Relaxed structures from a DFT study of these cases:
- Mo(CO)6 adsorbed on a full inhibitor layer of benzotriazole (bound by benzotriazole → C6H5N3*; 2.0 per nm²) on bare W(110)
- the reaction Mo(CO)6 → Mo(CO)5* + CO* at a full inhibitor layer of benzotriazole (bound by benzotriazole → C6H5N3*; 2.0 per nm²) on bare W(110)
- the reaction [C6H5N3]* + Mo(CO)6 → [C6H5N3]Mo(CO)5* + CO at a full inhibitor layer of benzotriazole (bound by benzotriazole → C6H5N3*; 2.0 per nm²) on bare W(110)
- Mo(CO)6 adsorbed on a full inhibitor layer of benzotriazole (bound by benzotriazole → C6H5N3*; 2.0 per nm²), less one molecule per cell, on bare W(110)
- the reaction Mo(CO)6 → Mo(CO)5* + CO* at a full inhibitor layer of benzotriazole (bound by benzotriazole → C6H5N3*; 2.0 per nm²), less one molecule per cell, on bare W(110)

They can include metastable forms and reference structures, such as a clean host or a free molecule. Learned potentials proposed many of the starting structures, and made any amorphous part.

A slab (C18H10MoN6O6W84), relaxed in r2SCAN+rVV10 with the first 42 atoms held:
125
Lattice="12.9382 0 0 -5.9863 11.47 0 0 0 27.5" pbc="T T F"
W 3.862 0.273 6
W 11.586 0.819 6
W 6.373 1.365 6
W 1.159 1.912 6
W 8.883 2.458 6
W 3.669 3.004 6
W -1.545 3.55 6
W 6.179 4.096 6
W 0.965 4.643 6
W 8.69 5.189 6
W 3.476 5.735 6
W -1.738 6.281 6
W 5.986 6.827 6
W 0.772 7.374 6
W 8.497 7.92 6
W 3.283 8.466 6
W -1.931 9.012 6
W 5.793 9.558 6
W 0.579 10.104 6
W -4.635 10.651 6
W 3.09 11.197 6
W 0 0 8.235
W 7.724 0.546 8.235
W 2.51 1.092 8.235
W 10.235 1.639 8.235
W 5.021 2.185 8.235
W -0.193 2.731 8.235
W 7.531 3.277 8.235
W 2.317 3.823 8.235
W 10.042 4.37 8.235
W 4.828 4.916 8.235
W -0.386 5.462 8.235
W 7.338 6.008 8.235
W 2.124 6.554 8.235
W -3.09 7.101 8.235
W 4.635 7.647 8.235
W -0.579 8.193 8.235
W 7.145 8.739 8.235
W 1.931 9.285 8.235
W -3.283 9.832 8.235
W 4.441 10.378 8.235
W -0.772 10.924 8.235
W -1.737 6.289 10.445
W 3.858 0.269 10.468
W 11.589 0.81 10.478
W 6.351 1.379 10.457
W 1.161 1.921 10.483
W 8.896 2.45 10.477
W 3.657 2.977 10.451
W -1.549 3.557 10.494
W 6.166 4.103 10.475
W 0.971 4.655 10.485
W 8.695 5.186 10.473
W 3.475 5.733 10.488
W 5.971 6.837 10.467
W 0.753 7.353 10.481
W 8.52 7.901 10.452
W 3.269 8.471 10.494
W -1.915 9.011 10.475
W 5.767 9.554 10.455
W 0.584 10.101 10.455
W -4.619 10.669 10.456
W 3.122 11.201 10.463
W 7.705 0.476 12.494
W 7.174 8.81 12.489
W -0.004 0.013 12.602
W 10.029 4.426 12.624
W 4.812 4.832 12.634
W -0.631 8.194 12.6
W 1.876 9.255 12.631
W 2.529 1.126 12.743
W 5.079 2.155 12.713
W -0.161 2.678 12.705
W 7.566 3.26 12.712
W 2.384 3.851 12.662
W 7.3 6.015 12.697
W -3.172 7.163 12.732
W -3.262 9.846 12.747
W 10.289 1.619 12.831
W -0.455 5.484 12.765
W 2.108 6.589 12.79
W 4.633 7.643 12.789
W 4.443 10.364 12.824
W -0.788 10.908 12.754
N 9.363 3.015 13.947
N 5.536 6.229 13.949
C 1.376 2.381 14.144
N 9.592 0.304 14.427
N 5.304 8.972 14.406
C -1.474 5.147 14.511
C 2.633 7.478 14.494
C 7.625 9.936 14.512
C 1.269 10.84 14.524
C 8.163 0.513 14.633
C 6.727 8.785 14.628
O 2.036 1.386 14.731
C 7.533 1.81 14.714
N 8.184 3.046 14.709
N 6.723 6.242 14.702
C 7.361 7.486 14.7
H 1.742 9.883 14.815
H 7.151 10.905 14.788
C 5.245 0.8 14.921
C 6.073 1.968 14.877
Mo 0.954 4.436 14.903
C 8.822 7.337 14.88
C -3.308 8.514 14.943
C -3.876 9.843 14.861
C -0.168 10.938 14.875
H 10.117 0.385 15.298
H 4.757 8.831 15.258
H 4.265 0.907 15.371
H 5.766 2.841 15.444
H 9.131 6.462 15.443
H -2.332 8.422 15.407
O -2.118 5.072 15.503
H -0.582 10.183 15.534
H -3.454 10.633 15.469
C 2.803 4.307 15.63
O 2.907 7.933 15.552
O 3.844 4.258 16.12
C 0.66 6.106 16.052
C 0.256 3.247 16.364
O 0.423 7.003 16.721
O -0.131 2.509 17.151

A slab (C18H10MoN6O6W84), relaxed in r2SCAN+rVV10 with the first 42 atoms held:
125
Lattice="12.9382 0 0 -5.9863 11.47 0 0 0 27.5" pbc="T T F"
W 3.862 0.273 6
W 11.586 0.819 6
W 6.373 1.365 6
W 1.159 1.912 6
W 8.883 2.458 6
W 3.669 3.004 6
W -1.545 3.55 6
W 6.179 4.096 6
W 0.965 4.643 6
W 8.69 5.189 6
W 3.476 5.735 6
W -1.738 6.281 6
W 5.986 6.827 6
W 0.772 7.374 6
W 8.497 7.92 6
W 3.283 8.466 6
W -1.931 9.012 6
W 5.793 9.558 6
W 0.579 10.104 6
W -4.635 10.651 6
W 3.09 11.197 6
W 0 0 8.235
W 7.724 0.546 8.235
W 2.51 1.092 8.235
W 10.235 1.639 8.235
W 5.021 2.185 8.235
W -0.193 2.731 8.235
W 7.531 3.277 8.235
W 2.317 3.823 8.235
W 10.042 4.37 8.235
W 4.828 4.916 8.235
W -0.386 5.462 8.235
W 7.338 6.008 8.235
W 2.124 6.554 8.235
W -3.09 7.101 8.235
W 4.635 7.647 8.235
W -0.579 8.193 8.235
W 7.145 8.739 8.235
W 1.931 9.285 8.235
W -3.283 9.832 8.235
W 4.441 10.378 8.235
W -0.772 10.924 8.235
W 3.851 0.281 10.483
W 11.593 0.797 10.48
W 6.344 1.387 10.463
W 1.155 1.913 10.48
W 8.895 2.449 10.475
W 3.659 3.002 10.453
W -1.54 3.533 10.493
W 6.16 4.103 10.487
W 0.965 4.643 10.466
W 8.709 5.183 10.486
W 3.471 5.753 10.494
W -1.728 6.283 10.453
W 5.974 6.836 10.476
W 0.776 7.373 10.481
W 8.526 7.898 10.463
W 3.276 8.489 10.48
W -1.92 9.004 10.483
W 5.763 9.55 10.462
W 0.576 10.111 10.457
W -4.632 10.645 10.457
W 3.12 11.205 10.463
W 7.71 0.485 12.492
W 7.157 8.8 12.492
W 0.042 0.049 12.635
W 2.54 1.112 12.611
W -0.164 2.74 12.629
W 2.35 3.823 12.635
W -0.419 5.462 12.636
W 2.096 6.548 12.629
W -0.61 8.175 12.61
W 1.889 9.237 12.637
W 7.576 3.278 12.71
W 10.081 4.442 12.656
W 4.789 4.843 12.655
W 7.295 6.007 12.709
W 10.292 1.627 12.822
W 5.085 2.165 12.77
W -3.154 7.12 12.77
W 4.577 7.659 12.826
W -3.262 9.853 12.765
W 4.442 10.378 12.808
W -0.794 10.903 12.766
N 9.382 3.04 13.968
N 5.491 6.245 13.966
N 9.603 0.306 14.413
N 5.264 8.977 14.419
C 7.586 9.938 14.499
C 1.293 10.818 14.498
C 8.176 0.499 14.631
C 6.692 8.785 14.631
C 7.54 1.795 14.708
N 8.182 3.039 14.71
N 6.69 6.246 14.708
C 7.33 7.49 14.708
H 1.775 9.843 14.761
H 7.101 10.909 14.763
C 5.266 0.757 14.944
C 6.077 1.94 14.894
C 8.794 7.347 14.892
C -3.335 8.532 14.938
C -3.917 9.86 14.869
C -0.141 10.898 14.872
H 10.137 0.39 15.276
H 4.735 8.899 15.287
H 4.297 0.843 15.422
H -2.364 8.447 15.413
H 5.777 2.797 15.488
H 9.095 6.494 15.491
H -0.542 10.128 15.522
H -3.515 10.63 15.519
O 3.094 3.44 16.121
O -1.029 5.956 16.117
O 11.936 1.221 16.436
C 2.106 3.551 16.682
C -0.494 5.118 16.677
C -0.491 2.135 16.896
Mo 0.422 3.696 17.861
C 1.336 5.226 18.884
C 1.296 2.345 19.125
C -1.185 3.809 19.131
O 1.846 6.071 19.457
O 1.787 1.594 19.833
O 10.864 3.866 19.844

A slab (C18H10MoN6O6W84), relaxed in r2SCAN+rVV10 with the first 42 atoms held:
125
Lattice="12.9382 0 0 -5.9863 11.47 0 0 0 27.5" pbc="T T F"
W 3.862 0.273 6
W 11.586 0.819 6
W 6.373 1.365 6
W 1.159 1.912 6
W 8.883 2.458 6
W 3.669 3.004 6
W -1.545 3.55 6
W 6.179 4.096 6
W 0.965 4.643 6
W 8.69 5.189 6
W 3.476 5.735 6
W -1.738 6.281 6
W 5.986 6.827 6
W 0.772 7.374 6
W 8.497 7.92 6
W 3.283 8.466 6
W -1.931 9.012 6
W 5.793 9.558 6
W 0.579 10.104 6
W -4.635 10.651 6
W 3.09 11.197 6
W 0 0 8.235
W 7.724 0.546 8.235
W 2.51 1.092 8.235
W 10.235 1.639 8.235
W 5.021 2.185 8.235
W -0.193 2.731 8.235
W 7.531 3.277 8.235
W 2.317 3.823 8.235
W 10.042 4.37 8.235
W 4.828 4.916 8.235
W -0.386 5.462 8.235
W 7.338 6.008 8.235
W 2.124 6.554 8.235
W -3.09 7.101 8.235
W 4.635 7.647 8.235
W -0.579 8.193 8.235
W 7.145 8.739 8.235
W 1.931 9.285 8.235
W -3.283 9.832 8.235
W 4.441 10.378 8.235
W -0.772 10.924 8.235
W -1.737 6.289 10.445
W 3.858 0.269 10.467
W 11.589 0.81 10.477
W 6.351 1.379 10.457
W 1.161 1.921 10.483
W 8.896 2.451 10.477
W 3.658 2.977 10.451
W -1.549 3.557 10.494
W 6.166 4.103 10.475
W 0.971 4.655 10.485
W 8.695 5.186 10.473
W 3.475 5.734 10.489
W 5.971 6.837 10.467
W 0.752 7.353 10.481
W 8.52 7.901 10.451
W 3.268 8.471 10.494
W -1.915 9.011 10.475
W 5.766 9.554 10.455
W 0.584 10.101 10.455
W -4.619 10.669 10.456
W 3.122 11.201 10.462
W 7.705 0.476 12.494
W 7.174 8.81 12.488
W -0.003 0.013 12.601
W 10.031 4.427 12.625
W 4.812 4.833 12.634
W -0.63 8.195 12.6
W 1.877 9.256 12.631
W 2.53 1.127 12.743
W 5.08 2.154 12.714
W -0.162 2.678 12.705
W 7.566 3.26 12.712
W 2.384 3.851 12.661
W 7.301 6.016 12.697
W -3.172 7.164 12.732
W -3.262 9.847 12.747
W 10.288 1.619 12.831
W -0.454 5.484 12.764
W 2.109 6.59 12.791
W 4.633 7.644 12.79
W 4.443 10.364 12.823
W -0.788 10.907 12.754
N 9.363 3.015 13.948
N 5.536 6.23 13.949
C 1.381 2.384 14.143
N 9.593 0.304 14.426
N 5.303 8.974 14.406
C -1.473 5.151 14.51
C 2.636 7.466 14.501
C 7.624 9.937 14.511
C 1.271 10.838 14.523
C 8.163 0.512 14.633
C 6.726 8.787 14.627
O 2.036 1.385 14.731
C 7.533 1.808 14.714
N 8.184 3.045 14.71
N 6.722 6.243 14.702
C 7.36 7.487 14.7
H 1.744 9.88 14.812
H 7.15 10.907 14.786
C 5.246 0.796 14.922
C 6.072 1.965 14.877
Mo 0.953 4.432 14.905
C 8.82 7.339 14.88
C -3.309 8.515 14.942
C -3.877 9.844 14.86
C -0.166 10.935 14.875
H 10.118 0.386 15.297
H 4.759 8.843 15.26
H 4.267 0.903 15.374
H 5.765 2.837 15.444
H 9.13 6.464 15.443
H -2.333 8.423 15.405
O -2.118 5.077 15.501
H -0.579 10.178 15.533
H -3.455 10.634 15.469
C 2.796 4.26 15.635
O 2.913 7.915 15.56
O 3.834 4.167 16.126
C 0.664 6.098 16.062
C 0.243 3.236 16.353
O 0.425 6.99 16.737
O -0.143 2.491 17.135
